Relaxed point defects in ZnN6 (P21/c)

Each is one defect in a periodic cell, named by the atoms that it adds and removes. Nearby atoms may have rearranged, and its site needn't be the most stable one. Unless it was free, the lattice is the bulk crystal's, which may come from another functional.

N in place of one Zn atom (N97Zn15, charge +1), loosely relaxed in r2SCAN+rVV10:
112
Lattice="-6.1083 0 6.7497 -7.6254 0 -6.8129 0 -16.0526 0" pbc="T T T"
N -7.405 -15.243 -6.181
N -7.209 -0.545 -5.696
N -7.361 -3.514 -5.442
N -6.54 -13.341 -5.265
N -7.262 -4.601 -5.053
N -6.571 -12.328 -4.754
N -9.017 -8.665 -4.773
N -7.18 -5.706 -4.607
N -5.716 -8.592 -4.535
N -6.845 -0.725 -4.51
N -9.048 -11.685 -4.232
Zn -5.434 -6.658 -4.155
Zn -8.868 -6.76 -4.127
N -9.994 -1.522 -3.658
N -6.47 -1.215 -3.552
N -8.074 -14.684 -3.223
N -4.542 -14.598 -3.186
Zn -9.031 -9.751 -3.068
N -5.253 -3.969 -2.683
Zn -5.665 -9.261 -2.571
N -8.584 -4.338 -2.36
N -7.586 -15.07 -2.254
N -10.788 -10.328 -2.299
N -7.288 -10.342 -2.277
N -3.935 -10.198 -2.342
N -8.797 -7.647 -2.349
N -10.885 -15.047 -2.241
N -4.108 -14.994 -2.196
N -5.466 -7.293 -2.24
N -5.112 -3.124 -1.919
N -8.474 -3.344 -1.799
N -3.904 -11.242 -1.708
N -7.234 -11.36 -1.614
N -10.798 -11.316 -1.584
N -10.351 -15.551 -1.275
N -7.056 -15.502 -1.256
N -8.429 -7.179 -1.295
N -11.885 -6.893 -1.279
N -1.552 -6.782 -1.325
N -5.011 -6.749 -1.254
N -3.652 -15.416 -1.157
N -11.859 -2.464 -1.164
N -8.405 -2.275 -1.21
N -3.858 -12.228 -1.124
N -5.006 -2.208 -1.119
N -1.562 -2.236 -1.08
N -7.186 -12.319 -0.983
N -10.787 -12.238 -0.899
Zn -10.169 -1.464 -0.82
Zn -3.291 -1.311 -0.675
Zn -6.75 -1.422 -0.549
N -1.114 -6.263 -0.393
N -8.071 -6.737 -0.291
N -11.523 -6.418 -0.294
N -4.592 -6.225 -0.322
N -2.317 -9.482 0.028
N -5.692 -9.446 0.116
N -12.524 -9.572 0.18
N -9.136 -9.802 0.251
Zn -6.966 -14.579 0.509
Zn -10.331 -14.832 0.584
Zn -3.534 -14.597 0.715
N -9.968 -3.832 0.843
N -12.337 -14.435 0.922
N -1.865 -9.074 1.002
N -3.017 -3.783 0.989
N -2.097 -13.392 1.119
N -5.263 -9.019 1.094
N -6.572 -3.691 1.051
N -10.167 -0.735 1.099
N -8.724 -13.902 1.154
N -5.305 -13.787 1.161
N -8.721 -9.258 1.173
N -12.181 -9.096 1.168
N -6.732 -0.484 1.193
N -3.171 -0.508 1.176
N -9.887 -4.785 1.475
N -2.941 -4.768 1.57
N -6.48 -4.706 1.578
N -5.206 -12.726 1.759
N -8.678 -12.905 1.867
N -1.827 -12.523 1.872
N -4.805 -8.574 2.124
N -6.405 -5.781 2.148
N -9.68 -1.136 2.134
N -8.268 -8.699 2.152
N -9.829 -5.798 2.151
N -2.905 -5.82 2.188
N -2.763 -1.022 2.195
N -6.25 -0.862 2.243
N -5.058 -11.745 2.332
N -8.594 -11.984 2.539
Zn -8.112 -6.742 2.47
Zn -4.672 -6.61 2.637
N -9.236 -1.506 3.127
N -5.808 -1.212 3.244
N -3.761 -14.56 3.661
N -4.462 -4.075 3.93
Zn -4.813 -9.36 3.998
Zn -8.295 -9.314 4.089
N -7.933 -4.025 4.132
N -7.123 -14.42 4.369
N -8.131 -7.319 4.447
N -6.554 -10.173 4.469
N -4.653 -7.386 4.499
N -4.336 -3.298 4.76
N -7.787 -3.174 4.88
N -6.558 -14.895 5.229
N -6.469 -11.139 5.214
N -6.361 -12.037 5.917
N -5.802 -15.572 5.967
Zn -5.939 -2.121 6.562

N in place of one Zn atom (N97Zn15, charge -1), loosely relaxed in r2SCAN+rVV10:
112
Lattice="-6.1083 0 6.7497 -7.6254 0 -6.8129 0 -16.0526 0" pbc="T T T"
N -7.215 -3.907 -5.868
N -8.343 -14.508 -5.686
N -7.812 -1.05 -5.501
N -7.166 -4.822 -5.18
N -5.711 -12.448 -4.808
N -5.636 -8.657 -4.688
N -8.683 -11.407 -4.536
N -9.022 -8.459 -4.55
N -7.138 -5.808 -4.46
N -7.23 -1.151 -4.477
Zn -5.425 -6.726 -4.082
N -5.745 -11.624 -3.984
Zn -8.899 -6.495 -3.92
N -10.271 -1.823 -3.702
N -6.684 -1.231 -3.446
N -4.398 -14.385 -3.077
Zn -5.55 -9.702 -2.964
N -7.937 -13.911 -2.809
Zn -9.009 -9.31 -2.694
N -5.283 -4.253 -2.519
N -10.818 -15.037 -2.358
N -10.71 -10.261 -2.392
N -5.334 -7.594 -2.292
N -8.695 -4.279 -2.292
N -4.013 -14.926 -2.141
N -3.827 -10.271 -2.13
N -7.321 -10.099 -2.098
N -8.976 -7.363 -2.116
N -7.497 -14.573 -1.976
N -5.165 -3.287 -1.911
N -10.599 -11.343 -1.83
N -8.63 -3.255 -1.775
N -12.024 -3.294 -1.747
N -3.743 -11.253 -1.412
N -10.477 -15.433 -1.27
N -10.469 -12.358 -1.315
N -7.253 -11.049 -1.33
N -4.909 -7.102 -1.271
N -5.09 -2.265 -1.255
N -3.593 -15.495 -1.152
N -1.474 -6.834 -1.209
N -1.631 -2.25 -1.219
N -8.561 -2.172 -1.225
Zn -6.794 -1.176 -1.201
N -7.033 -15.254 -1.083
N -8.46 -6.98 -1.089
N -11.842 -6.904 -1.141
N -11.953 -2.235 -1.149
Zn -3.371 -1.43 -0.794
N -3.649 -12.165 -0.72
Zn -10.26 -1.325 -0.687
N -7.125 -11.912 -0.588
N -4.506 -6.648 -0.291
N -11.424 -6.435 -0.178
N -1.096 -6.329 -0.248
N -7.985 -6.625 -0.106
N -12.531 -9.617 0.054
N -2.355 -9.198 0.236
N -9.25 -9.619 0.292
N -5.709 -9.491 0.33
N -6.563 -4.118 0.539
Zn -10.508 -14.536 0.56
N -3.169 -3.937 0.737
Zn -3.802 -14.923 0.754
N -6.743 -0.845 0.935
N -1.802 -14.29 1.013
N -12.148 -9.134 1.027
N -9.957 -3.768 1.048
Zn -7.075 -14.922 1.06
N -8.731 -13.81 1.08
N -11.882 -13.289 1.106
N -3.447 -0.791 1.146
N -10.334 -0.469 1.134
N -5.342 -13.862 1.181
N -1.119 -11.582 1.181
N -8.814 -9.148 1.248
N -1.897 -8.827 1.224
N -5.283 -9.042 1.296
N -6.443 -4.911 1.356
N -3.061 -4.79 1.494
N -9.882 -4.758 1.624
N -8.63 -12.829 1.794
N -5.17 -12.824 1.795
N -6.34 -1.483 1.882
N -9.823 -5.811 2.234
N -6.368 -5.775 2.218
N -3.035 -1.314 2.158
N -9.865 -0.936 2.151
N -8.358 -8.648 2.252
N -4.821 -8.569 2.315
N -2.977 -5.71 2.292
N -4.997 -11.837 2.353
N -8.498 -11.903 2.462
Zn -8.084 -6.668 2.64
Zn -4.675 -6.606 2.784
N -5.951 -2.085 2.785
N -9.423 -1.39 3.11
N -7.225 -15.029 3.269
N -3.514 -14.657 3.416
N -6.647 -15.391 4.219
Zn -4.841 -9.371 4.186
Zn -8.26 -9.342 4.172
N -7.953 -4.184 4.184
N -6.559 -10.281 4.498
N -7.983 -7.371 4.532
N -4.501 -4.285 4.497
N -4.655 -7.39 4.654
N -6.538 -11.471 4.795
N -7.832 -3.25 4.839
N -6.51 -12.584 5.058
N -6.069 -15.679 5.215
Zn -6.055 -1.354 6.151

N in place of one Zn atom (N97Zn15, charge -2, atomic moments summing to 0.7 μB), loosely relaxed in r2SCAN+rVV10:
112
Lattice="-6.1083 0 6.7497 -7.6254 0 -6.8129 0 -16.0526 0" pbc="T T T"
N -7.19 -3.913 -5.875
N -8.381 -14.406 -5.809
N -7.814 -1.072 -5.488
N -7.149 -4.826 -5.185
N -5.693 -12.451 -4.787
N -5.648 -8.664 -4.69
N -9.038 -8.407 -4.566
N -7.131 -5.813 -4.463
N -7.238 -1.188 -4.467
N -8.805 -11.364 -4.449
Zn -5.423 -6.735 -4.075
N -5.77 -11.638 -3.95
Zn -8.897 -6.449 -3.885
N -10.258 -1.827 -3.605
N -6.693 -1.295 -3.434
N -4.414 -14.441 -3.049
Zn -5.552 -9.734 -2.985
N -7.933 -13.921 -2.839
Zn -9.008 -9.314 -2.75
N -5.262 -4.293 -2.498
N -10.812 -14.938 -2.385
N -10.715 -10.226 -2.365
N -5.326 -7.592 -2.284
N -8.671 -4.33 -2.281
N -4.04 -14.99 -2.108
N -3.831 -10.263 -2.133
N -7.326 -10.078 -2.095
N -8.962 -7.374 -2.114
N -7.506 -14.587 -2.004
N -5.148 -3.32 -1.896
N -10.596 -11.313 -1.814
N -8.611 -3.302 -1.762
N -12.044 -3.292 -1.74
N -3.764 -11.259 -1.425
N -10.463 -15.386 -1.316
N -10.458 -12.328 -1.302
N -7.276 -11.041 -1.341
N -4.904 -7.103 -1.262
N -1.465 -6.816 -1.212
N -5.079 -2.295 -1.248
N -8.547 -2.226 -1.205
N -1.641 -2.229 -1.204
Zn -6.784 -1.202 -1.238
N -3.647 -15.546 -1.105
N -7.057 -15.279 -1.109
N -8.448 -7.009 -1.081
N -11.839 -6.91 -1.136
N -11.976 -2.232 -1.149
Zn -10.256 -1.293 -0.818
N -3.693 -12.181 -0.745
Zn -3.388 -1.443 -0.708
N -7.169 -11.914 -0.608
N -4.504 -6.656 -0.276
N -1.088 -6.302 -0.255
N -11.424 -6.45 -0.167
N -7.973 -6.666 -0.093
N -12.554 -9.625 0.056
N -2.377 -9.145 0.223
N -9.257 -9.635 0.308
N -5.715 -9.502 0.336
Zn -10.484 -14.559 0.546
N -6.567 -4.133 0.534
N -3.179 -3.945 0.725
Zn -3.646 -14.894 0.852
N -1.818 -14.019 0.887
N -6.728 -0.861 0.912
Zn -7.015 -14.927 1.011
N -12.165 -9.141 1.026
N -9.971 -3.797 1.032
N -8.702 -13.841 1.082
N -11.822 -13.277 1.118
N -10.332 -0.489 1.064
N -5.305 -13.873 1.162
N -1.913 -8.774 1.208
N -3.429 -0.837 1.213
N -1.201 -11.517 1.26
N -8.818 -9.162 1.262
N -5.291 -9.046 1.299
N -6.445 -4.92 1.356
N -3.069 -4.787 1.495
N -9.885 -4.781 1.616
N -8.612 -12.86 1.794
N -5.173 -12.834 1.779
N -6.34 -1.496 1.865
N -9.87 -0.957 2.085
N -9.819 -5.831 2.233
N -6.369 -5.78 2.223
N -3.02 -1.361 2.223
N -4.998 -11.847 2.346
N -8.358 -8.659 2.262
N -4.833 -8.565 2.316
N -2.981 -5.7 2.301
N -8.49 -11.93 2.459
Zn -8.083 -6.677 2.637
Zn -4.674 -6.601 2.791
N -5.966 -2.098 2.776
N -9.436 -1.417 3.045
N -7.19 -15.019 3.246
N -3.509 -14.517 3.404
N -6.608 -15.386 4.191
Zn -4.854 -9.374 4.181
Zn -8.266 -9.342 4.19
N -7.953 -4.154 4.186
N -6.566 -10.281 4.505
N -7.972 -7.364 4.534
N -4.504 -4.293 4.514
N -4.65 -7.39 4.657
N -6.542 -11.467 4.827
N -7.837 -3.222 4.847
N -6.511 -12.573 5.116
N -6.016 -15.678 5.176
Zn -6.059 -1.31 6.161
